Relaxed point defects in Sr2OCl2 (Ibam)

Each is one defect in a periodic cell, named by the atoms that it adds and removes. Nearby atoms may have rearranged, and its site needn't be the most stable one. Unless it was free, the lattice is the bulk crystal's, which may come from another functional.

Ti in place of one Sr atom (Cl20O10Sr19Ti, atomic moments summing to 1.5 μB), loosely relaxed in r2SCAN+rVV10:
50
Lattice="0 -11.4173 0 3.4629 -5.7086 9.274 -10.3886 -5.7086 3.0913" pbc="T T T"
O 0.09 -11.255 1.397
O -3.514 -5.687 1.548
Cl -2.46 -13.052 2.938
Sr -1.322 -10.226 3.045
Ti -9.321 -16.005 3.122
Cl -6.601 -15.562 3.069
Cl -9.506 -13.395 3.145
Sr -5.592 -12.694 3.147
Cl -4.402 -9.719 3.092
Cl -7.911 -7.635 3.094
Sr -4.952 -6.739 3.113
Sr -2.086 -4.581 3.077
Cl 1.001 -3.978 3.115
Sr -8.35 -10.485 3.17
Cl -0.868 -7.314 3.194
O 0.079 -11.411 4.516
O -3.526 -5.606 4.634
O -6.912 -11.541 4.706
Sr -8.896 -18.153 6.013
Cl -4.252 -13.108 6.047
Cl -2.414 -9.717 6.028
Cl -0.841 -15.467 6.113
Sr -1.267 -12.558 6.059
Sr 1.424 -10.299 6.133
Sr -5.499 -10.352 6.18
Cl -5.947 -7.402 6.166
Sr -2.105 -6.768 6.166
Sr 2.18 -4.512 6.23
Sr -4.828 -15.976 6.285
Sr -8.248 -12.546 6.333
Cl 1.019 -7.341 6.339
Cl -7.772 -15.406 6.411
O 0.05 -11.462 7.669
O -3.44 -17.123 7.771
O -6.837 -11.423 7.841
Cl -4.276 -9.726 8.979
Cl -2.519 -13.112 9.227
Sr -1.35 -10.331 9.17
Cl -7.781 -18.754 9.259
Sr -4.805 -18.305 9.289
Cl 0.834 -15.495 9.263
Sr 1.335 -12.573 9.288
Cl 2.533 -9.784 9.316
Cl -0.925 -7.432 9.289
Sr 2.09 -6.835 9.274
Sr -2.137 -16.037 9.4
Cl -5.914 -15.395 9.383
Sr -5.434 -12.437 9.467
O -3.476 -17.256 10.895
O -6.814 -11.232 10.992

Ti in place of one Sr atom (Cl20O10Sr19Ti, charge +1, atomic moments summing to 0.8 μB), relaxed in r2SCAN+rVV10:
50
Lattice="0 -11.4173 0 3.4629 -5.7086 9.274 -10.3886 -5.7086 3.0913" pbc="T T T"
O 0.189 -11.114 1.395
O -3.562 -5.667 1.554
Cl -2.4 -13.019 2.901
Cl -6.765 -15.601 3.042
Ti -9.367 -16.007 3.095
Cl -9.566 -13.5 3.103
Sr -5.613 -12.704 3.132
Sr -8.346 -10.455 3.126
Sr -1.373 -10.19 3.112
Cl -4.45 -9.717 3.087
Cl -8.038 -7.565 3.098
Sr -4.988 -6.729 3.123
Sr -2.112 -4.572 3.065
Cl -0.868 -7.297 3.18
Cl 0.99 -3.969 3.151
O 0.062 -11.39 4.515
O -3.546 -5.581 4.628
O -6.95 -11.55 4.671
Cl -4.267 -13.091 6.046
Cl -2.418 -9.705 6.004
Sr -8.875 -18.161 6.104
Sr -1.284 -12.553 6.061
Sr -5.523 -10.339 6.13
Cl -5.949 -7.393 6.12
Sr -2.114 -6.765 6.137
Sr 2.147 -4.485 6.139
Cl -0.853 -15.462 6.17
Sr 1.405 -10.286 6.156
Sr -4.819 -15.968 6.308
Sr -8.259 -12.554 6.305
Cl -7.756 -15.407 6.438
Cl 1.079 -7.311 6.398
O 0.033 -11.471 7.671
O -3.431 -17.145 7.762
O -6.854 -11.422 7.811
Cl -4.289 -9.743 8.923
Sr -1.376 -10.326 9.149
Cl -7.792 -18.741 9.192
Sr -4.807 -18.317 9.257
Cl 0.889 -15.542 9.302
Cl -2.517 -13.139 9.257
Sr 1.267 -12.58 9.315
Cl 2.523 -9.8 9.331
Cl -0.889 -7.441 9.311
Sr 2.099 -6.864 9.277
Sr -2.12 -16.069 9.388
Cl -5.917 -15.403 9.4
Sr -5.425 -12.47 9.353
O -3.49 -17.282 10.878
O -6.72 -11.115 10.966

Ti in place of one Sr atom (Cl20O10Sr19Ti, charge +2), relaxed in HSE06:
50
Lattice="0 -11.4173 0 3.4629 -5.7086 9.274 -10.3886 -5.7086 3.0913" pbc="T T T"
O 0.244 -11.195 1.332
O -3.517 -5.642 1.543
Cl -2.444 -12.993 2.894
Cl -9.599 -14.009 3.039
Ti -9.201 -16.349 3.079
Cl -6.715 -15.672 3.064
Sr -5.678 -12.683 3.124
Sr -8.213 -10.251 3.09
Sr -1.394 -10.17 3.115
Cl -4.513 -9.711 3.073
Cl -0.862 -7.296 3.106
Cl -8.039 -7.224 3.1
Sr -4.868 -6.729 3.122
Sr -2.082 -4.547 3.059
Cl 0.996 -3.91 3.152
O 0.023 -11.351 4.526
O -7.001 -11.503 4.645
O -3.49 -5.565 4.624
Cl -2.477 -9.665 5.964
Cl -4.313 -13.075 6.122
Sr -1.319 -12.512 6.087
Sr -5.554 -10.318 6.126
Cl -5.972 -7.397 6.087
Sr -2.086 -6.731 6.143
Cl -0.808 -15.409 6.199
Sr 1.368 -10.248 6.173
Sr 2.161 -4.455 6.156
Sr -8.858 -18.159 6.261
Sr -4.804 -15.982 6.278
Sr -8.284 -12.526 6.283
Cl 1.061 -7.275 6.432
Cl -7.75 -15.397 6.451
O -3.431 -17.137 7.748
O 0.007 -11.431 7.68
O -6.9 -11.393 7.802
Cl -4.323 -9.768 8.958
Cl -7.792 -18.706 9.223
Sr -4.798 -18.31 9.23
Sr -5.414 -12.522 9.169
Sr -1.411 -10.348 9.186
Cl 0.918 -15.576 9.345
Cl -2.523 -13.163 9.332
Sr 1.262 -12.554 9.288
Cl 2.624 -9.793 9.346
Cl -0.938 -7.471 9.326
Sr 1.96 -6.92 9.285
Sr -2.111 -16.081 9.361
Cl -5.936 -15.379 9.425
O -3.529 -17.254 10.87
O -6.681 -11.224 11.018

Ti in place of one Sr atom (Cl20O10Sr19Ti, charge +1, atomic moments summing to 0.8 μB), loosely relaxed in HSE06:
50
Lattice="0 -11.4173 0 3.4629 -5.7086 9.274 -10.3886 -5.7086 3.0913" pbc="T T T"
O 0.194 -11.123 1.392
O -3.56 -5.665 1.55
Cl -2.407 -13.028 2.892
Cl -6.778 -15.601 3.046
Ti -9.366 -16.021 3.093
Cl -9.592 -13.526 3.099
Sr -5.631 -12.688 3.127
Sr -8.324 -10.449 3.122
Sr -1.366 -10.196 3.112
Cl -4.432 -9.704 3.092
Cl -8.039 -7.566 3.105
Sr -4.976 -6.72 3.121
Sr -2.127 -4.578 3.068
Cl 0.971 -3.956 3.139
Cl -0.872 -7.306 3.184
O 0.054 -11.392 4.519
O -3.543 -5.588 4.629
O -6.953 -11.543 4.676
Cl -4.262 -13.102 6.031
Cl -2.422 -9.697 5.996
Sr -8.871 -18.149 6.125
Sr -1.278 -12.558 6.07
Sr -5.528 -10.346 6.14
Cl -5.969 -7.402 6.108
Sr -2.119 -6.752 6.148
Sr 2.148 -4.481 6.133
Cl -0.836 -15.456 6.162
Sr 1.408 -10.304 6.152
Sr -4.809 -15.978 6.305
Sr -8.253 -12.551 6.309
Cl -7.74 -15.405 6.441
Cl 1.076 -7.318 6.408
O 0.029 -11.459 7.669
O -3.432 -17.141 7.766
O -6.859 -11.422 7.816
Cl -4.276 -9.743 8.928
Cl -7.783 -18.756 9.2
Sr -4.803 -18.321 9.245
Sr -1.377 -10.33 9.154
Cl 0.896 -15.534 9.307
Cl -2.533 -13.144 9.262
Sr 1.257 -12.568 9.305
Sr -5.413 -12.458 9.338
Cl 2.539 -9.776 9.34
Cl -0.871 -7.455 9.316
Sr 2.084 -6.852 9.275
Sr -2.114 -16.079 9.388
Cl -5.927 -15.388 9.402
O -3.496 -17.282 10.867
O -6.72 -11.12 10.965

Ti in place of one Sr atom (Cl20O10Sr19Ti, atomic moments summing to 1.6 μB), relaxed in HSE06:
50
Lattice="0 -11.4173 0 3.4629 -5.7086 9.274 -10.3886 -5.7086 3.0913" pbc="T T T"
O 0.083 -11.265 1.424
O -3.512 -5.691 1.551
Cl -2.49 -13.065 2.953
Ti -9.31 -15.996 3.117
Cl -6.567 -15.562 3.068
Cl -9.518 -13.384 3.136
Sr -5.604 -12.679 3.145
Sr -1.323 -10.243 3.059
Cl -4.39 -9.714 3.09
Cl -7.887 -7.614 3.095
Sr -4.931 -6.742 3.117
Sr -2.098 -4.589 3.077
Cl 0.971 -3.976 3.108
Sr -8.333 -10.464 3.16
Cl -0.876 -7.331 3.188
O 0.071 -11.417 4.532
O -3.512 -5.62 4.637
O -6.917 -11.531 4.701
Sr -8.912 -18.155 6.031
Cl -4.248 -13.117 6.047
Cl -2.437 -9.711 6.035
Cl -0.835 -15.455 6.121
Sr -1.27 -12.553 6.073
Sr 1.414 -10.311 6.138
Sr -5.508 -10.358 6.18
Cl -5.958 -7.41 6.161
Sr -2.101 -6.766 6.168
Sr 2.181 -4.525 6.222
Sr -4.813 -15.987 6.274
Sr -8.248 -12.535 6.326
Cl 0.995 -7.353 6.323
Cl -7.76 -15.406 6.4
O 0.044 -11.457 7.675
O -3.436 -17.127 7.765
O -6.841 -11.422 7.83
Cl -4.266 -9.72 8.989
Cl -2.527 -13.122 9.237
Sr -1.34 -10.33 9.184
Cl -7.77 -18.769 9.262
Sr -4.798 -18.294 9.284
Cl 0.833 -15.475 9.276
Sr 1.333 -12.553 9.289
Cl 2.541 -9.768 9.325
Cl -0.901 -7.437 9.293
Sr 2.11 -6.819 9.273
Sr -2.132 -16.05 9.391
Cl -5.934 -15.393 9.373
Sr -5.444 -12.436 9.448
O -3.474 -17.251 10.887
O -6.823 -11.248 10.964

Sc in place of one Sr atom (Cl20O10ScSr19, charge -1, atomic moments summing to 0.8 μB), loosely relaxed in r2SCAN+rVV10:
50
Lattice="0 -11.4173 0 3.4629 -5.7086 9.274 -10.3886 -5.7086 3.0913" pbc="T T T"
O 0.043 -11.31 1.431
O -3.489 -5.723 1.532
Cl -2.489 -13.065 2.988
Sc -9.426 -15.985 3.122
Cl -6.233 -15.413 3.07
Cl -9.447 -13.276 3.077
Sr -5.546 -12.559 3.115
Sr -1.366 -10.229 3.052
Cl -4.386 -9.697 3.09
Cl -7.896 -7.622 3.091
Sr -4.951 -6.747 3.088
Sr -2.105 -4.596 3.07
Cl 0.937 -3.996 3.13
Sr -8.358 -10.435 3.155
Cl -0.871 -7.328 3.168
O 0.026 -11.403 4.545
O -3.512 -5.66 4.624
O -6.908 -11.467 4.696
Sr -8.947 -18.191 6.08
Cl -0.916 -15.438 6.144
Cl -4.312 -13.086 6.126
Sr -1.326 -12.519 6.109
Sr 1.374 -10.276 6.134
Cl -2.48 -9.71 6.077
Sr -4.878 -15.984 6.192
Sr -5.522 -10.306 6.214
Cl -5.993 -7.39 6.169
Sr -2.126 -6.782 6.174
Sr 2.097 -4.515 6.215
Cl -7.848 -15.404 6.284
Sr -8.267 -12.519 6.288
Cl 0.964 -7.326 6.289
O -3.491 -17.101 7.733
O 0.021 -11.425 7.692
O -6.883 -11.395 7.826
Cl -4.321 -9.701 9.093
Cl -7.831 -18.749 9.236
Cl 0.771 -15.489 9.248
Sr -1.368 -10.312 9.231
Sr -4.84 -18.255 9.279
Sr -2.164 -15.991 9.323
Cl -5.997 -15.394 9.309
Cl -2.545 -13.08 9.252
Sr 1.36 -12.571 9.265
Cl 2.523 -9.758 9.296
Cl -0.958 -7.393 9.268
Sr 2.017 -6.829 9.268
Sr -5.478 -12.451 9.413
O -3.485 -17.169 10.857
O -6.869 -11.257 10.953

Sc in place of one Sr atom (Cl20O10ScSr19, charge -3), loosely relaxed in r2SCAN+rVV10:
50
Lattice="0 -11.4173 0 3.4629 -5.7086 9.274 -10.3886 -5.7086 3.0913" pbc="T T T"
O -0.078 -11.325 1.429
O -3.417 -5.879 1.504
Cl -2.474 -13.08 2.992
Sc -9.746 -15.856 3.132
Cl -5.592 -15.327 3.058
Cl -9.36 -13.256 3.058
Sr -5.523 -12.476 3.117
Sr -1.414 -10.223 3.079
Cl -4.382 -9.702 3.128
Cl -7.822 -7.705 3.104
Sr -4.922 -6.81 3.071
Sr -2.11 -4.654 3.051
Cl 0.932 -3.95 3.099
Sr -8.415 -10.45 3.178
Cl -0.803 -7.346 3.229
O 0.073 -11.369 4.53
O -3.451 -5.802 4.62
O -6.918 -11.445 4.721
Sr -8.931 -18.113 5.998
Sr -4.799 -15.981 6.089
Cl -1.008 -15.425 6.061
Cl -4.297 -13.057 6.112
Sr -1.31 -12.507 6.066
Cl -2.467 -9.735 6.091
Sr -5.515 -10.303 6.242
Sr 1.436 -10.296 6.154
Cl -5.986 -7.391 6.168
Sr -2.071 -6.82 6.209
Sr 1.964 -4.51 6.18
Sr -8.256 -12.517 6.323
Cl 0.953 -7.36 6.303
Cl -7.723 -15.376 6.356
O -3.515 -17.105 7.711
O 0.054 -11.476 7.674
O -6.885 -11.358 7.864
Cl -4.246 -9.673 9.069
Cl -7.813 -18.758 9.194
Cl 0.541 -15.554 9.175
Cl -2.608 -13.021 9.234
Sr 1.433 -12.681 9.221
Sr -4.86 -18.253 9.264
Sr -2.295 -15.924 9.313
Sr -1.28 -10.354 9.261
Cl 2.461 -9.763 9.306
Cl -1.057 -7.402 9.266
Sr 1.87 -6.848 9.288
Cl -5.948 -15.336 9.397
Sr -5.519 -12.345 9.551
O -3.526 -17.15 10.866
O -7.071 -11.227 10.969

Sc in place of one Sr atom (Cl20O10ScSr19, charge -2, atomic moments summing to 0.3 μB), loosely relaxed in r2SCAN+rVV10:
50
Lattice="0 -11.4173 0 3.4629 -5.7086 9.274 -10.3886 -5.7086 3.0913" pbc="T T T"
O -0.116 -11.312 1.43
O -3.403 -5.916 1.506
Cl -5.577 -15.35 3.042
Cl -2.483 -13.076 2.982
Sc -9.836 -15.806 3.144
Cl -9.335 -13.198 3.08
Sr -5.555 -12.506 3.117
Sr -1.413 -10.184 3.073
Cl -4.401 -9.724 3.129
Cl -7.846 -7.658 3.075
Sr -4.91 -6.828 3.077
Sr -2.132 -4.659 3.053
Cl 0.936 -3.931 3.092
Sr -8.406 -10.424 3.187
Cl -0.782 -7.309 3.301
O 0.062 -11.358 4.52
O -3.453 -5.814 4.628
O -6.914 -11.428 4.721
Sr -8.943 -18.083 5.969
Cl -1.015 -15.417 6.017
Sr -4.806 -15.991 6.088
Cl -4.303 -13.063 6.097
Sr -1.306 -12.506 6.06
Sr 1.424 -10.302 6.149
Cl -2.466 -9.73 6.069
Sr -5.516 -10.302 6.244
Cl -6 -7.395 6.155
Sr -2.076 -6.811 6.233
Sr 1.975 -4.494 6.182
Sr -8.24 -12.52 6.303
Cl 0.967 -7.362 6.333
Cl -7.714 -15.372 6.41
O -3.534 -17.107 7.719
O 0.061 -11.494 7.674
O -6.899 -11.358 7.861
Cl -4.233 -9.69 9.044
Cl 0.465 -15.604 9.132
Cl -7.802 -18.741 9.191
Cl -2.618 -13.005 9.222
Sr 1.438 -12.727 9.217
Sr -4.851 -18.274 9.288
Sr -2.354 -15.899 9.324
Sr -1.259 -10.37 9.273
Cl 2.444 -9.759 9.309
Cl -1.076 -7.423 9.263
Sr 1.859 -6.84 9.285
Cl -5.936 -15.33 9.418
Sr -5.534 -12.337 9.548
O -3.534 -17.152 10.877
O -7.077 -11.219 10.969

Sc in place of one Sr atom (Cl20O10ScSr19, atomic moments summing to 0.5 μB), loosely relaxed in r2SCAN+rVV10:
50
Lattice="0 -11.4173 0 3.4629 -5.7086 9.274 -10.3886 -5.7086 3.0913" pbc="T T T"
O 0.14 -11.338 1.406
O -3.503 -5.689 1.551
Cl -2.508 -13.046 2.991
Sr -1.313 -10.24 3.012
Sc -9.142 -16.208 3.056
Cl -6.396 -15.531 3.125
Cl -9.495 -13.505 3.057
Sr -5.615 -12.639 3.126
Sr -8.327 -10.378 3.129
Cl -4.442 -9.737 3.095
Cl -0.891 -7.332 3.149
Sr -4.916 -6.765 3.108
Sr -2.098 -4.579 3.083
Cl 0.943 -4.018 3.148
Cl -7.976 -7.417 3.156
O 0.02 -11.409 4.553
O -3.509 -5.633 4.637
O -6.963 -11.499 4.674
Cl -2.484 -9.718 6.046
Sr -8.94 -18.224 6.14
Cl -4.333 -13.093 6.142
Sr -1.338 -12.531 6.11
Cl -5.981 -7.4 6.142
Sr -4.854 -15.989 6.242
Cl -0.89 -15.448 6.208
Sr -5.545 -10.332 6.177
Sr 1.378 -10.295 6.153
Sr -2.119 -6.787 6.177
Sr 2.122 -4.528 6.2
Cl -7.818 -15.449 6.349
Sr -8.277 -12.563 6.278
Cl 0.974 -7.346 6.314
O 0.008 -11.435 7.701
O -3.479 -17.132 7.757
O -6.895 -11.42 7.803
Cl -4.333 -9.706 9.047
Cl -7.841 -18.766 9.223
Sr -1.4 -10.335 9.23
Sr -4.862 -18.272 9.291
Sr -2.122 -16.051 9.342
Cl 0.877 -15.487 9.324
Cl -2.531 -13.135 9.287
Sr 1.345 -12.55 9.286
Cl 2.559 -9.781 9.33
Cl -0.927 -7.431 9.304
Sr 2.082 -6.84 9.278
Cl -5.977 -15.393 9.38
Sr -5.464 -12.455 9.377
O -3.499 -17.207 10.867
O -6.855 -11.248 10.941

Sc in place of one Sr atom (Cl48O24ScSr47, charge +1), relaxed in r2SCAN+rVV10:
120
Lattice="6.9257 11.4173 -6.1826 10.3886 -5.7086 -9.274 -13.8514 0 -6.1826" pbc="T T T"
O 3.612 5.866 -20.222
Cl 1.041 4.07 -18.708
Sr 2.123 6.902 -18.556
Sr 1.324 1.088 -18.495
Sr 4.882 4.601 -18.515
O 3.457 5.723 -17.053
O -0.077 -0.083 -16.986
O 10.377 5.694 -16.991
Cl -0.872 4 -15.566
Cl -2.567 -2.256 -15.463
Sr -1.383 1.099 -15.451
Sr 5.495 1.1 -15.456
Cl 2.442 1.633 -15.477
Cl 9.468 1.674 -15.454
Cl 5.987 4.019 -15.527
Cl 12.923 4.026 -15.455
Sr 2.114 4.585 -15.474
Sr -2.075 6.802 -15.459
Sr 4.835 6.835 -15.456
Cl 0.941 7.401 -15.483
Sc -2.244 -4.835 -15.447
Sr 1.256 -1.248 -15.449
Sr 9.017 4.581 -15.43
Cl 7.856 7.388 -15.374
O -0.077 -0.082 -13.914
O 6.894 -0.001 -13.922
O -3.449 5.689 -13.915
O 3.462 5.708 -13.927
O 10.396 5.696 -13.897
Cl 2.514 -1.696 -12.37
Cl -4.38 -1.64 -12.374
Cl 9.474 -1.63 -12.351
Sr 5.523 -1.107 -12.374
Sr -5.573 1.125 -12.375
Sr 1.322 1.087 -12.397
Sr 8.267 1.124 -12.385
Cl -2.545 1.687 -12.369
Cl 4.337 1.681 -12.404
Cl 11.317 1.684 -12.364
Cl -6.015 4.046 -12.361
Cl 0.898 4.025 -12.408
Cl 7.815 4.033 -12.391
Sr 4.813 4.595 -12.357
Sr 11.784 4.596 -12.364
Sr -4.827 6.827 -12.391
Sr 2.076 6.825 -12.382
Sr 9.016 6.809 -12.357
Cl -0.939 7.433 -12.384
Cl 12.97 7.384 -12.364
Cl -4.522 9.826 -12.358
Sr 2.065 -4.591 -12.308
Cl 6.045 -4.02 -12.341
Sr -1.397 -1.156 -12.311
Sr -2.095 4.602 -12.338
Cl 5.995 7.402 -12.323
Sr -1.412 10.356 -12.349
Cl -0.909 -4.044 -12.201
O -6.937 -0.007 -10.826
O -0.017 -0.011 -10.808
O 6.911 -0.007 -10.831
O -3.478 5.738 -10.821
O 3.442 5.724 -10.826
O 10.395 5.694 -10.818
Sr 4.815 -4.599 -9.266
Cl 7.834 -4.086 -9.262
Cl 4.367 -1.687 -9.258
Sr 1.366 -1.109 -9.264
Sr 8.276 -1.14 -9.296
Sr -8.317 1.12 -9.312
Sr -1.37 1.12 -9.259
Sr 5.549 1.116 -9.278
Cl 9.497 1.617 -9.279
Cl -4.38 1.695 -9.255
Cl 2.528 1.689 -9.304
Cl -7.871 4.021 -9.259
Cl -0.928 4.045 -9.285
Cl 6.019 4.039 -9.288
Sr -4.862 4.612 -9.289
Sr 2.083 4.607 -9.273
Sr 9.033 4.572 -9.276
Sr -2.107 6.832 -9.262
Sr 4.825 6.833 -9.286
Cl -6.05 7.422 -9.275
Cl 0.912 7.42 -9.278
Cl -2.556 9.74 -9.333
Sr 1.36 10.336 -9.29
Cl -9.465 -1.7 -9.207
Cl -2.59 -1.673 -9.224
Sr -5.59 -1.088 -9.245
Cl 7.862 7.414 -9.244
Cl 4.488 9.804 -9.106
O 0.001 0.001 -7.704
O 6.933 -0.018 -7.744
O -6.966 0.059 -7.71
O -3.504 5.722 -7.733
O 3.464 5.724 -7.732
Cl 4.412 1.69 -6.267
Sr -1.361 -1.099 -6.152
Sr 5.557 -1.122 -6.202
Sr -5.549 1.14 -6.177
Sr 1.386 1.127 -6.179
Cl -9.925 1.519 -6.195
Cl -6.086 4.022 -6.18
Cl 0.898 4.032 -6.191
Sr -2.119 4.614 -6.2
Sr 4.837 4.609 -6.191
Sr 2.087 6.824 -6.181
Cl 6.009 7.426 -6.184
Sr 5.493 10.286 -6.179
Cl -4.374 -1.662 -6.072
Cl 2.548 -1.681 -6.111
Cl -2.529 1.696 -6.135
O 0.003 0.019 -4.577
O -6.965 0.077 -4.633
O 3.464 5.709 -4.635
Cl 2.567 1.662 -3.274
Sr 1.431 -1.103 -3.116
Sr -1.329 1.2 -3.073
Sr 2.077 4.551 -3.141
O 0.157 0.161 -1.407

Sc in place of one Sr atom (Cl20O10ScSr19, atomic moments summing to 0.6 μB), loosely relaxed in HSE06:
50
Lattice="0 -11.4173 0 3.4629 -5.7086 9.274 -10.3886 -5.7086 3.0913" pbc="T T T"
O 0.05 -11.24 1.431
O -3.495 -5.711 1.544
Cl -6.436 -15.481 3.021
Cl -2.483 -13.077 2.95
Sc -9.382 -15.976 3.106
Sr -5.576 -12.618 3.119
Sr -8.312 -10.435 3.136
Sr -1.359 -10.248 3.096
Cl -4.377 -9.707 3.077
Cl -7.872 -7.621 3.072
Sr -4.928 -6.75 3.105
Sr -2.097 -4.607 3.075
Cl 0.958 -3.974 3.084
Cl -9.449 -13.272 3.178
Cl -0.868 -7.349 3.186
O 0.056 -11.426 4.546
O -3.512 -5.64 4.63
O -6.897 -11.489 4.681
Sr -8.937 -18.162 6.046
Cl -0.842 -15.452 6.094
Cl -4.273 -13.115 6.085
Sr -1.288 -12.546 6.107
Sr 1.399 -10.311 6.143
Cl -2.46 -9.713 6.05
Sr -4.832 -15.998 6.241
Sr -5.518 -10.332 6.178
Cl -5.998 -7.397 6.171
Sr -2.1 -6.773 6.161
Sr 2.174 -4.536 6.209
Cl -7.79 -15.407 6.337
Sr -8.249 -12.526 6.268
Cl 1.002 -7.352 6.319
O -3.447 -17.122 7.741
O 0.043 -11.45 7.689
O -6.863 -11.421 7.802
Cl -4.3 -9.729 9.032
Cl 0.79 -15.502 9.234
Cl -2.533 -13.109 9.225
Sr -1.342 -10.327 9.21
Cl -7.778 -18.777 9.29
Sr -4.797 -18.285 9.266
Cl -5.962 -15.415 9.335
Sr 1.347 -12.569 9.284
Cl 2.541 -9.751 9.298
Cl -0.904 -7.428 9.269
Sr 2.076 -6.832 9.261
Sr -2.142 -16.032 9.352
Sr -5.458 -12.481 9.37
O -3.469 -17.224 10.854
O -6.8 -11.292 10.936

Sc in place of one Sr atom (Cl20O10ScSr19, charge -1), relaxed in HSE06:
50
Lattice="0 -11.4173 0 3.4629 -5.7086 9.274 -10.3886 -5.7086 3.0913" pbc="T T T"
O -0.12 -11.186 1.398
O -3.391 -5.916 1.513
Cl -2.482 -13.081 2.938
Cl -5.637 -15.393 3.03
Sc -9.814 -15.777 3.052
Sr -5.577 -12.519 3.111
Sr -1.426 -10.197 3.111
Cl -7.815 -7.616 3.06
Sr -4.866 -6.857 3.086
Sr -2.134 -4.675 3.063
Cl 0.935 -3.92 3.089
Cl -9.318 -13.208 3.233
Sr -8.36 -10.391 3.195
Cl -4.399 -9.744 3.201
Cl -0.761 -7.345 3.289
O 0.048 -11.383 4.504
O -3.448 -5.804 4.636
O -6.9 -11.427 4.719
Sr -8.969 -18.052 5.919
Cl -0.955 -15.424 6.04
Sr -4.813 -16.016 6.104
Cl -4.276 -13.102 6.051
Sr -1.29 -12.521 6.067
Sr 1.419 -10.318 6.114
Cl -2.435 -9.72 6.063
Cl -6.037 -7.399 6.14
Sr -5.503 -10.312 6.231
Sr -2.09 -6.801 6.248
Sr 2.043 -4.498 6.163
Sr -8.199 -12.526 6.296
Cl -7.708 -15.391 6.397
Cl 0.963 -7.378 6.359
O -3.542 -17.111 7.729
O 0.074 -11.489 7.655
O -6.875 -11.374 7.848
Cl -4.204 -9.695 9.024
Cl -7.777 -18.743 9.224
Cl -2.609 -13.001 9.19
Sr 1.392 -12.724 9.193
Sr -4.846 -18.292 9.282
Sr -2.404 -15.889 9.341
Cl 0.416 -15.585 9.276
Sr -1.235 -10.384 9.268
Cl 2.455 -9.73 9.33
Cl -1.065 -7.449 9.254
Sr 1.875 -6.805 9.279
Cl -5.942 -15.323 9.429
Sr -5.507 -12.352 9.516
O -3.554 -17.174 10.878
O -7.039 -11.259 10.946

Sc in place of one Sr atom (Cl20O10ScSr19, charge -2, atomic moments summing to 0.3 μB), loosely relaxed in HSE06:
50
Lattice="0 -11.4173 0 3.4629 -5.7086 9.274 -10.3886 -5.7086 3.0913" pbc="T T T"
O -0.18 -11.32 1.414
O -3.365 -5.989 1.519
Cl -5.542 -15.383 3.033
Cl -2.507 -13.076 2.989
Cl 0.95 -3.867 3.035
Sc -10.019 -15.723 3.112
Cl -9.419 -13.052 3.139
Sr -5.561 -12.515 3.14
Sr -1.381 -10.112 3.073
Cl -4.372 -9.739 3.056
Cl -7.831 -7.557 3.056
Sr -4.861 -6.862 3.1
Sr -2.155 -4.677 3.06
Sr -8.362 -10.357 3.234
Cl -0.721 -7.214 3.474
O 0.079 -11.311 4.501
O -6.882 -11.413 4.746
O -3.446 -5.829 4.656
Sr -8.962 -18.019 5.92
Cl -1.028 -15.367 5.909
Sr -1.297 -12.473 5.984
Cl -2.47 -9.7 6.01
Cl -5.995 -7.43 6.018
Sr -4.803 -16.036 6.106
Cl -4.282 -13.102 6.095
Sr 1.462 -10.348 6.149
Sr 1.988 -4.46 6.233
Sr -8.208 -12.496 6.332
Sr -5.503 -10.312 6.284
Sr -2.068 -6.789 6.282
Cl -7.662 -15.356 6.45
Cl 0.968 -7.446 6.409
O 0.082 -11.563 7.632
O -3.573 -17.129 7.764
O -6.891 -11.336 7.886
Cl -7.739 -18.687 8.941
Cl 0.326 -15.751 8.981
Cl -4.134 -9.716 8.985
Cl -2.638 -12.979 9.245
Sr 1.431 -12.843 9.198
Sr -1.166 -10.441 9.267
Cl 2.42 -9.78 9.328
Cl -1.113 -7.528 9.286
Sr 1.835 -6.884 9.308
Sr -4.834 -18.339 9.382
Sr -2.479 -15.851 9.359
Cl -5.89 -15.271 9.483
Sr -5.548 -12.276 9.601
O -3.535 -17.153 10.925
O -7.143 -11.3 10.988

Y in place of one Sr atom (Cl20O10Sr19Y, charge -2, atomic moments summing to 0.3 μB), relaxed in r2SCAN+rVV10:
50
Lattice="0 -11.4173 0 3.4629 -5.7086 9.274 -10.3886 -5.7086 3.0913" pbc="T T T"
O 0.085 -11.34 1.441
O -3.483 -5.705 1.529
Cl -6.233 -15.453 3.033
Cl -2.496 -13.079 3.013
Sr -1.356 -10.27 3.043
Y -9.058 -16.144 3.093
Cl -9.493 -13.356 3.105
Sr -5.543 -12.552 3.104
Sr -8.346 -10.37 3.111
Cl -4.377 -9.721 3.087
Cl -7.914 -7.413 3.074
Sr -4.897 -6.785 3.079
Sr -2.072 -4.601 3.067
Cl 0.93 -4.002 3.121
Cl -0.906 -7.374 3.177
O 0.024 -11.403 4.569
O -3.5 -5.658 4.619
O -6.93 -11.464 4.654
Cl -4.326 -13.117 6.136
Sr -1.329 -12.541 6.124
Sr 1.388 -10.278 6.148
Cl -2.513 -9.734 6.127
Sr -8.931 -18.222 6.153
Sr -4.879 -16.019 6.207
Cl -0.875 -15.453 6.186
Cl -7.857 -15.412 6.187
Sr -8.319 -12.522 6.229
Sr -5.531 -10.338 6.186
Cl -5.982 -7.424 6.158
Sr -2.095 -6.795 6.155
Sr 2.138 -4.546 6.217
Cl 0.963 -7.339 6.279
O -3.468 -17.141 7.728
O 0.013 -11.417 7.693
O -6.91 -11.418 7.774
Cl -7.837 -18.774 9.241
Cl -6.005 -15.462 9.242
Cl -2.543 -13.122 9.24
Sr -1.396 -10.33 9.227
Cl -4.382 -9.758 9.181
Sr -4.844 -18.276 9.275
Sr -2.113 -16.029 9.297
Cl 0.898 -15.46 9.272
Sr -5.505 -12.554 9.29
Sr 1.381 -12.535 9.256
Cl 2.55 -9.747 9.265
Cl -0.939 -7.413 9.284
Sr 2.044 -6.838 9.262
O -3.481 -17.171 10.839
O -6.823 -11.362 10.913
